Relaxed structures from a DFT study of C on Si's site next to interstitial H in Si3N4 (P63/m)

They can include metastable forms and reference structures, such as a clean host or a free molecule. Learned potentials proposed many of the starting structures, and made any amorphous part.

A periodic cell (CHN96Si71, charge -1), relaxed in HSE06:
169
Lattice="0 -13.173 0 11.4082 -6.5865 0 -3.8027 6.5865 11.6245" pbc="T T T"
N 8.622 -15.347 0.726
Si 5.394 -14.695 0.718
Si 10.025 -14.325 0.732
N 5.212 -12.967 0.724
N 1.373 -11.203 0.744
N 8.982 -11.201 0.726
Si 7.396 -10.498 0.724
N -0.003 -8.78 0.744
N 4.818 -8.761 0.726
N 7.605 -8.78 0.726
Si 1.589 -8.102 0.728
Si 9.198 -8.102 0.731
Si 6.221 -7.739 0.723
N 1.413 -6.376 0.713
N 9.019 -6.376 0.741
N 5.179 -4.613 0.708
Si 3.589 -3.915 0.672
N 1.02 -2.174 0.726
N 3.802 -2.196 0.708
Si 2.424 -1.153 0.723
Si -0.215 -10.499 0.781
N 2.792 -4.412 2.149
Si 7.82 -15.849 2.181
N 6.233 -15.139 2.175
N 2.398 -13.378 2.179
N 9.999 -13.376 2.185
Si 5.182 -12.019 2.179
Si 2.212 -11.651 2.196
Si 9.817 -11.649 2.182
N 3.805 -10.976 2.182
N 6.587 -11 2.176
Si 4.009 -9.259 2.181
N 2.424 -8.552 2.183
N 10.032 -8.556 2.183
N 6.185 -6.79 2.173
Si 1.384 -5.43 2.167
Si 8.994 -5.429 2.205
Si 6.016 -5.062 2.165
N 0.001 -4.389 2.177
N 7.608 -4.39 2.17
Si 0.21 -2.672 2.18
N 10.401 -17.588 2.252
N 8.628 -15.348 3.633
Si 5.397 -14.693 3.63
Si 10.033 -14.328 3.644
N 5.209 -12.966 3.634
N 1.401 -11.197 3.649
N 8.978 -11.179 3.626
Si 7.386 -10.494 3.634
N 4.823 -8.77 3.631
N 7.595 -8.781 3.632
Si 1.581 -8.11 3.643
Si 9.188 -8.105 3.636
Si 6.218 -7.735 3.631
N 1.403 -6.376 3.625
N 8.983 -6.391 3.639
N 5.191 -4.607 3.622
Si 3.601 -3.911 3.608
N 1.018 -2.171 3.631
N 3.807 -2.195 3.617
Si 2.425 -1.155 3.632
N -0.006 -8.796 3.668
Si -0.197 -10.534 3.766
Si 5.171 -12.019 5.092
Si 2.198 -11.659 5.11
N 3.79 -10.975 5.111
N 6.58 -11.005 5.087
Si 4.012 -9.257 5.089
N 2.443 -8.532 5.085
N -1.452 -6.757 5.073
N 6.176 -6.786 5.079
Si 9.023 -5.451 5.117
Si 1.386 -5.416 5.076
Si 6.04 -5.057 5.077
Si -1.599 -5.04 5.083
N -0.001 -4.379 5.08
N 2.797 -4.405 5.066
N 7.639 -4.386 5.077
Si 0.207 -2.662 5.088
Si 7.828 -2.671 5.091
N -1.384 -1.972 5.088
N 6.233 -1.972 5.083
N 2.408 -0.213 5.082
N -0.891 2.001 5.228
N 8.615 -15.315 6.539
N 5.214 -12.97 6.543
N 1.298 -11.218 6.537
N 8.977 -11.183 6.544
Si 7.381 -10.502 6.548
H -0.167 -9.596 6.547
N 4.828 -8.761 6.537
N 7.591 -8.796 6.541
N 0.003 -8.603 6.54
Si 1.604 -8.073 6.536
Si 9.181 -8.11 6.54
Si -1.412 -7.683 6.54
Si 6.23 -7.731 6.537
N 8.864 -6.422 6.539
N 1.441 -6.342 6.532
N 5.2 -4.602 6.533
Si 3.604 -3.912 6.528
N 1.028 -2.194 6.539
N 3.805 -2.195 6.534
Si 5.397 -1.524 6.539
Si 2.415 -1.155 6.537
C -0.104 1.4 6.537
N -0.893 2.003 7.849
Si 5.172 -12.018 7.996
N 3.79 -10.975 7.967
N 6.58 -11.004 8.009
Si 4.012 -9.257 7.986
N 2.443 -8.533 7.987
N -1.453 -6.756 8.008
N 6.177 -6.787 7.995
Si 1.384 -5.417 7.988
Si 6.041 -5.057 7.989
Si -1.601 -5.04 8.005
N -0.002 -4.379 7.999
N 2.796 -4.406 7.989
N 7.639 -4.386 7.996
Si 0.206 -2.662 7.989
Si 7.828 -2.671 7.986
N -1.384 -1.972 7.992
N 6.233 -1.972 7.995
N 2.407 -0.213 7.993
Si -2.385 1.136 7.96
Si 2.198 1.514 7.965
Si -0.198 2.638 9.312
N -0.006 -8.796 9.41
N 4.824 -8.769 9.444
Si 1.581 -8.112 9.428
Si -1.375 -7.741 9.436
Si 6.219 -7.736 9.444
N 1.4 -6.379 9.439
N 5.192 -4.608 9.442
Si 3.603 -3.911 9.441
N 1.016 -2.171 9.446
N 3.807 -2.195 9.45
Si -2.221 -1.519 9.444
Si 5.398 -1.518 9.447
Si 2.424 -1.155 9.442
N -2.425 0.196 9.437
N 1.401 1.978 9.427
N -2.78 4.411 9.444
Si 7.384 -10.494 9.469
N 7.595 -8.781 9.453
N -2.433 -4.593 9.464
N 5.212 0.21 9.455
N -1.005 2.169 10.827
Si 5.187 -12.015 10.912
N 3.807 -10.976 10.895
N 6.589 -10.995 10.933
Si 4.011 -9.26 10.895
N 2.426 -8.552 10.888
N -1.409 -6.79 10.896
N 6.187 -6.791 10.902
Si 1.378 -5.432 10.893
Si -1.598 -5.063 10.909
Si 6.02 -5.064 10.898
N -0.002 -4.389 10.904
N 2.788 -4.414 10.893
N 7.61 -4.389 10.901
Si 0.206 -2.672 10.897
Si 7.821 -2.675 10.895
N -1.38 -1.97 10.899
N 6.235 -1.965 10.902
N 2.395 -0.204 10.895
Si -2.413 1.156 10.873
Si 2.214 1.524 10.879

A periodic cell (CHN96Si71, charge -1), relaxed in HSE06:
169
Lattice="0 -13.173 0 11.4082 -6.5865 0 -3.8027 6.5865 11.6245" pbc="T T T"
N 8.623 -15.354 0.728
Si 5.395 -14.696 0.717
Si 10.024 -14.33 0.736
N 5.212 -12.969 0.726
N 1.371 -11.206 0.748
N 8.983 -11.204 0.729
Si 7.397 -10.5 0.727
N -0.002 -8.782 0.744
N 4.819 -8.764 0.729
N 7.607 -8.781 0.729
Si 1.59 -8.105 0.734
Si 9.201 -8.104 0.732
Si 6.222 -7.743 0.726
N 1.418 -6.377 0.713
N 9.022 -6.377 0.744
N 5.176 -4.618 0.707
Si 3.587 -3.914 0.664
N 1.021 -2.181 0.726
N 3.802 -2.198 0.711
Si 2.423 -1.156 0.721
Si -0.215 -10.5 0.792
N 2.791 -4.41 2.142
Si 7.82 -15.853 2.185
N 6.234 -15.141 2.175
N 2.393 -13.381 2.179
N 9.995 -13.382 2.188
Si 5.183 -12.019 2.18
Si 2.212 -11.654 2.195
Si 9.817 -11.656 2.187
N 3.804 -10.978 2.188
N 6.588 -11.002 2.18
Si 4.007 -9.26 2.186
N 2.424 -8.555 2.187
N 10.035 -8.557 2.184
N 6.187 -6.794 2.176
Si 1.386 -5.434 2.172
Si 8.995 -5.43 2.206
Si 6.013 -5.066 2.164
N 0.002 -4.394 2.177
N 7.606 -4.395 2.171
Si 0.212 -2.679 2.179
N 10.403 -17.591 2.273
N 8.632 -15.366 3.637
Si 5.397 -14.693 3.629
N 5.207 -12.966 3.636
N 8.983 -11.182 3.632
Si 7.392 -10.501 3.638
N 4.825 -8.774 3.636
N 7.599 -8.784 3.636
Si 9.192 -8.112 3.637
Si 6.219 -7.742 3.633
N 1.412 -6.378 3.626
N 8.988 -6.392 3.643
N 5.188 -4.611 3.621
Si 3.599 -3.908 3.604
N 1.017 -2.176 3.633
N 3.806 -2.192 3.615
Si 2.422 -1.159 3.63
Si 10.03 -14.329 3.656
N 1.399 -11.203 3.653
N -0.006 -8.796 3.652
Si 1.584 -8.112 3.656
Si -0.183 -10.516 3.779
Si 5.175 -12.021 5.094
Si 2.206 -11.657 5.104
N 3.791 -10.978 5.119
N 6.583 -11.01 5.09
Si 3.999 -9.251 5.093
N 2.439 -8.543 5.088
N -1.463 -6.775 5.078
N 6.188 -6.79 5.083
Si 8.998 -5.458 5.113
Si 1.398 -5.427 5.087
Si -1.596 -5.069 5.09
Si 6.033 -5.06 5.076
N 0.002 -4.392 5.084
N 2.796 -4.39 5.061
N 7.634 -4.389 5.079
Si 0.21 -2.683 5.087
Si 7.828 -2.664 5.1
N -1.376 -1.971 5.09
N 6.228 -1.978 5.081
N 2.393 -0.216 5.086
N -0.888 1.985 5.252
N 8.601 -15.315 6.54
N 5.212 -12.973 6.546
N 1.29 -11.241 6.539
N 8.983 -11.179 6.547
N 4.826 -8.766 6.54
N 7.585 -8.802 6.543
N 0.008 -8.668 6.542
Si 1.526 -8.107 6.538
Si 9.173 -8.142 6.542
Si -1.333 -7.763 6.542
Si 6.219 -7.74 6.54
N 8.923 -6.433 6.54
N 1.506 -6.334 6.534
N 5.198 -4.61 6.534
Si 3.602 -3.917 6.528
N 1.017 -2.176 6.541
N 3.81 -2.199 6.535
Si 5.402 -1.525 6.54
Si 2.429 -1.166 6.539
H -0.209 0.52 6.54
C -0.15 1.606 6.54
Si 7.385 -10.514 6.551
N -0.888 1.984 7.828
Si 5.176 -12.02 7.998
N 3.791 -10.978 7.963
N 6.584 -11.009 8.014
Si 4 -9.251 7.986
N 2.439 -8.543 7.987
N -1.464 -6.774 8.006
N 6.188 -6.791 7.995
Si 1.396 -5.427 7.98
Si -1.598 -5.068 8.003
Si 6.035 -5.061 7.992
N 0.001 -4.392 7.999
N 2.795 -4.39 7.994
N 7.635 -4.389 7.995
Si 0.209 -2.683 7.994
Si 7.829 -2.664 7.979
N -1.377 -1.972 7.994
N 6.228 -1.977 7.999
N 2.393 -0.216 7.991
Si -2.41 1.128 7.967
Si 2.206 1.516 7.974
Si -0.183 2.657 9.301
N -0.006 -8.797 9.429
N 4.825 -8.774 9.444
Si 1.584 -8.114 9.418
Si -1.377 -7.742 9.428
Si 6.219 -7.743 9.447
N 1.408 -6.38 9.44
N 5.19 -4.611 9.445
Si 3.602 -3.909 9.445
N 1.015 -2.176 9.448
Si -2.218 -1.526 9.448
Si 5.398 -1.518 9.45
Si 2.421 -1.159 9.446
N -2.419 0.194 9.437
N 1.4 1.971 9.425
N -2.775 4.394 9.442
Si 7.389 -10.5 9.473
N 7.598 -8.784 9.453
N -2.428 -4.596 9.463
N 3.807 -2.192 9.455
N 5.211 0.209 9.457
N -1.004 2.167 10.807
Si 5.188 -12.015 10.915
N 3.805 -10.979 10.894
N 6.591 -10.997 10.94
Si 4.009 -9.26 10.895
N 2.425 -8.555 10.888
N -1.414 -6.794 10.897
N 6.188 -6.796 10.903
Si 1.38 -5.436 10.892
Si -1.598 -5.068 10.909
Si 6.019 -5.069 10.902
N -0.003 -4.393 10.909
N 2.788 -4.413 10.897
N 7.609 -4.395 10.901
Si 0.206 -2.678 10.901
Si 7.823 -2.68 10.893
N -1.378 -1.971 10.902
N 6.237 -1.966 10.903
N 2.392 -0.207 10.897
Si -2.412 1.155 10.875
Si 2.214 1.521 10.882

A periodic cell (CHN96Si71, charge -2, net moment 1 μB), relaxed in HSE06:
169
Lattice="0 -13.173 0 11.4082 -6.5865 0 -3.8027 6.5865 11.6245" pbc="T T T"
N 8.624 -15.346 0.729
Si 5.391 -14.702 0.727
Si 10.034 -14.335 0.723
N 5.21 -12.974 0.722
N 1.397 -11.197 0.697
N 8.978 -11.208 0.726
Si -0.198 -10.513 0.684
Si 7.394 -10.5 0.731
N 0.005 -8.789 0.693
N 4.823 -8.766 0.715
N 7.597 -8.784 0.729
Si 1.591 -8.105 0.722
Si 9.189 -8.101 0.725
Si 6.22 -7.736 0.722
N 1.403 -6.383 0.734
N 9.003 -6.383 0.726
N 1.008 -2.162 0.727
N 3.8 -2.197 0.746
Si 2.422 -1.156 0.726
N 5.192 -4.606 0.75
Si 3.597 -3.918 0.761
N 10.428 -17.612 2.094
Si 7.815 -15.842 2.185
N 6.218 -15.156 2.177
N 2.386 -13.372 2.177
N 10.011 -13.382 2.171
Si 5.175 -12.029 2.176
Si 9.822 -11.664 2.175
Si 2.195 -11.643 2.174
N 3.8 -10.983 2.164
N 6.588 -11.022 2.176
Si 4.016 -9.267 2.169
N 10.024 -8.578 2.172
N 2.438 -8.55 2.173
N 6.183 -6.796 2.177
Si 1.381 -5.433 2.179
Si 9.013 -5.424 2.206
Si 6.024 -5.064 2.199
N 0 -4.39 2.181
N 2.768 -4.394 2.203
N 7.614 -4.386 2.2
Si 0.208 -2.674 2.178
N 8.582 -15.281 3.617
Si 5.409 -14.706 3.646
Si 10.033 -14.342 3.629
N 5.216 -12.979 3.627
N 1.366 -11.181 3.619
N 8.981 -11.242 3.635
Si -0.268 -10.5 3.631
Si 7.395 -10.536 3.632
N 0.011 -8.773 3.596
N 4.848 -8.787 3.608
N 7.595 -8.83 3.631
Si 1.594 -8.106 3.631
Si 9.174 -8.136 3.622
Si 6.24 -7.755 3.623
N 8.898 -6.457 3.594
N 1.418 -6.373 3.636
N 5.134 -4.634 3.632
Si 3.573 -3.89 3.643
N 1.012 -2.164 3.633
N 3.797 -2.175 3.65
Si 2.412 -1.13 3.642
N -1.398 2.278 4.716
N 3.833 -10.979 5.048
Si 8.901 -5.436 5.036
Si 5.189 -12.034 5.08
Si 2.211 -11.587 5.071
N 6.6 -11.03 5.085
Si 4.051 -9.269 5.069
N 2.506 -8.498 5.062
N -1.359 -6.829 5.1
N 6.156 -6.819 5.083
Si 1.379 -5.415 5.078
Si -1.585 -5.11 5.088
Si 5.936 -5.091 5.099
N -0.009 -4.391 5.083
N 2.753 -4.366 5.089
N 7.487 -4.425 5.111
Si 0.198 -2.671 5.083
Si 7.868 -2.746 5.08
N -1.385 -1.977 5.08
N 6.25 -1.987 5.091
N 2.365 -0.162 5.094
C 0.3 -10.183 6.325
N 8.658 -15.378 6.539
N 5.202 -12.978 6.534
N 8.982 -11.238 6.532
N 1.5 -10.954 6.524
Si 7.406 -10.515 6.529
N 0.189 -8.786 6.52
N 4.847 -8.798 6.537
N 7.613 -8.799 6.532
Si 9.193 -8.077 6.534
Si 1.72 -8.037 6.535
Si -1.297 -7.846 6.532
Si 6.233 -7.758 6.538
N 8.98 -6.374 6.532
N 1.459 -6.337 6.542
N 5.087 -4.662 6.55
N 1.013 -2.166 6.534
N 3.792 -2.172 6.545
Si 5.411 -1.534 6.534
Si 2.41 -1.122 6.537
Si 3.551 -3.884 6.55
H -0.575 2.472 6.583
Si 5.179 -12.031 7.987
N 3.818 -10.979 8.013
N 6.594 -11.027 7.97
Si 4.048 -9.27 8.002
N 2.501 -8.501 8.009
N -1.351 -6.835 7.968
N 6.165 -6.814 7.992
Si 1.38 -5.415 8.003
Si -1.582 -5.113 7.972
Si 5.96 -5.085 7.989
N -0.008 -4.391 7.984
N 2.752 -4.366 8.012
N 7.522 -4.416 7.986
Si 0.198 -2.669 7.985
Si 7.85 -2.726 7.989
N -1.383 -1.968 7.989
N 6.243 -1.983 7.986
N 2.354 -0.157 7.979
Si -2.464 1.156 8.028
Si 2.187 1.594 8
N -1.252 2.199 8.272
Si 7.399 -10.535 9.419
N 7.601 -8.826 9.428
Si 1.594 -8.114 9.444
Si -1.37 -7.764 9.439
Si 6.243 -7.754 9.448
N 1.419 -6.378 9.445
N -2.422 -4.657 9.422
N 1.015 -2.166 9.435
N 3.792 -2.173 9.44
Si -2.23 -1.539 9.448
Si 5.402 -1.525 9.432
Si 2.408 -1.124 9.431
N 5.208 0.198 9.44
N 0.012 -8.787 9.47
N 4.848 -8.784 9.46
N 5.141 -4.629 9.454
Si 3.576 -3.889 9.456
N -2.508 0.144 9.482
N 1.372 2.007 9.466
Si -0.27 2.656 9.464
N -2.812 4.451 9.455
Si 5.182 -12.028 10.9
N 3.805 -10.98 10.908
N 6.596 -11.025 10.864
Si 4.02 -9.265 10.904
N 2.438 -8.552 10.901
N -1.395 -6.8 10.894
N 6.186 -6.797 10.896
Si 1.383 -5.435 10.896
Si -1.578 -5.079 10.881
Si 6.014 -5.069 10.892
N 0.008 -4.393 10.879
N 2.774 -4.4 10.907
N 7.603 -4.387 10.897
Si 0.211 -2.675 10.888
Si 7.81 -2.67 10.894
N -1.374 -1.982 10.895
N 6.215 -1.979 10.898
N 2.379 -0.195 10.896
Si -2.413 1.153 10.885
Si 2.203 1.537 10.905
N -1.004 2.154 10.979

A periodic cell (CHN96Si71, charge -3), relaxed in HSE06:
169
Lattice="0 -13.173 0 11.4082 -6.5865 0 -3.8027 6.5865 11.6245" pbc="T T T"
N 8.621 -15.34 0.726
Si 5.396 -14.695 0.715
Si 10.028 -14.331 0.727
N 5.202 -12.968 0.718
N 1.389 -11.192 0.705
N 8.983 -11.204 0.719
Si -0.205 -10.501 0.711
Si 7.396 -10.504 0.725
N 0.003 -8.779 0.696
N 4.822 -8.766 0.724
N 7.606 -8.788 0.735
Si 1.591 -8.105 0.724
Si 9.2 -8.106 0.724
Si 6.225 -7.741 0.731
N 1.412 -6.378 0.722
N 9.021 -6.388 0.723
Si 3.595 -3.915 0.719
N 1.019 -2.174 0.722
N 3.804 -2.196 0.725
Si 2.425 -1.152 0.715
N 5.183 -4.619 0.756
N 10.402 -17.588 2.127
Si 7.818 -15.849 2.181
N 6.226 -15.143 2.17
N 2.39 -13.377 2.167
N 9.995 -13.374 2.171
Si 5.169 -12.022 2.173
Si 9.816 -11.655 2.177
Si 2.194 -11.645 2.176
N 3.798 -10.978 2.163
N 6.585 -11.016 2.171
Si 4.004 -9.262 2.18
N 10.029 -8.572 2.173
N 2.43 -8.544 2.176
N 6.179 -6.801 2.186
Si 1.382 -5.433 2.179
Si 9.007 -5.427 2.189
Si 6.019 -5.07 2.2
N 0 -4.391 2.172
N 2.778 -4.401 2.175
N 7.607 -4.393 2.188
Si 0.21 -2.676 2.175
N 8.598 -15.319 3.618
Si 5.4 -14.694 3.632
Si 10.024 -14.33 3.641
N 5.2 -12.968 3.626
N 1.363 -11.194 3.599
N 8.979 -11.187 3.619
Si 7.382 -10.516 3.631
N -0.008 -8.769 3.579
N 4.821 -8.783 3.629
N 7.587 -8.807 3.633
Si 1.573 -8.112 3.646
Si 9.174 -8.117 3.622
Si 6.215 -7.755 3.637
N 1.413 -6.37 3.631
N 8.926 -6.427 3.596
N 5.157 -4.627 3.638
Si 3.588 -3.898 3.627
N 1.015 -2.171 3.625
N 3.801 -2.184 3.618
Si 2.417 -1.141 3.632
Si -0.258 -10.503 3.673
N -1.168 2.198 4.92
Si 8.993 -5.404 5.043
Si 5.146 -12.018 5.087
Si 2.142 -11.622 5.095
N 3.772 -10.978 5.081
N 6.574 -11.02 5.078
Si 3.987 -9.264 5.09
N 2.44 -8.523 5.077
N -1.464 -6.771 5.066
N 6.153 -6.811 5.088
Si 1.394 -5.424 5.091
Si -1.597 -5.068 5.078
Si 5.993 -5.08 5.094
N -0.001 -4.384 5.077
N 2.784 -4.38 5.077
N 7.553 -4.409 5.089
Si 0.207 -2.669 5.084
Si 7.846 -2.707 5.085
N -1.384 -1.972 5.076
N 6.235 -1.979 5.074
N 2.38 -0.202 5.08
N 8.589 -15.307 6.531
N 5.206 -12.974 6.533
N 8.978 -11.179 6.53
N 1.371 -11.148 6.512
Si 7.377 -10.512 6.534
N 4.818 -8.797 6.544
N 7.589 -8.796 6.531
Si 1.529 -8.115 6.539
Si 9.176 -8.1 6.526
Si -1.341 -7.769 6.529
Si 6.202 -7.76 6.54
N 8.964 -6.395 6.513
N 1.512 -6.327 6.534
Si 3.595 -3.914 6.542
N 1.025 -2.166 6.535
N 3.819 -2.207 6.523
Si 5.409 -1.523 6.528
Si 2.449 -1.149 6.542
N 0.009 -8.64 6.554
N 5.171 -4.634 6.555
H -0.084 0.438 6.728
C 0.304 1.267 7.301
Si -2.345 1.157 7.949
Si 5.119 -12.018 7.994
N 3.746 -11.006 8.024
N 6.568 -11.018 7.983
Si 3.977 -9.307 7.993
N 2.449 -8.521 7.99
N -1.475 -6.77 7.998
N 6.185 -6.8 7.989
Si 1.393 -5.424 7.978
Si -1.596 -5.064 7.981
Si 6.054 -5.07 7.988
N 0.001 -4.381 7.987
N 2.788 -4.383 8.007
N 7.654 -4.391 7.994
Si 0.212 -2.664 7.986
Si 7.832 -2.668 7.967
N -1.379 -1.962 7.982
N 6.228 -1.985 7.992
N 2.535 -0.253 8.01
Si 2.037 1.447 7.996
N -0.82 1.964 7.999
Si 7.388 -10.505 9.424
N 4.824 -8.781 9.441
N 7.599 -8.788 9.429
Si 1.587 -8.118 9.418
Si 6.215 -7.752 9.437
Si -1.377 -7.738 9.419
N 1.403 -6.377 9.436
N -2.421 -4.589 9.436
N 5.198 -4.623 9.44
Si 3.612 -3.919 9.449
N 1.025 -2.164 9.444
Si -2.221 -1.514 9.435
Si 5.406 -1.522 9.444
N -2.43 0.198 9.438
Si -0.165 2.664 9.432
N -2.775 4.395 9.438
N -0.008 -8.78 9.469
N 3.825 -2.214 9.482
Si 2.453 -1.161 9.45
N 5.226 0.198 9.451
N 1.444 2.064 9.547
Si 5.202 -12.023 10.9
N 3.835 -10.976 10.943
N 6.604 -11.007 10.878
Si 4.017 -9.26 10.895
N 2.439 -8.535 10.893
N -1.417 -6.789 10.888
N 6.187 -6.799 10.893
Si 1.379 -5.437 10.884
Si -1.59 -5.062 10.882
Si 6.023 -5.075 10.895
N 0.006 -4.386 10.886
N 2.794 -4.425 10.897
N 7.609 -4.397 10.903
Si 0.211 -2.669 10.891
Si 7.827 -2.683 10.888
N -1.372 -1.962 10.891
N 6.242 -1.975 10.899
N 2.408 -0.205 10.91
Si -2.411 1.151 10.882
Si 2.242 1.536 10.931
N -1.021 2.181 10.899
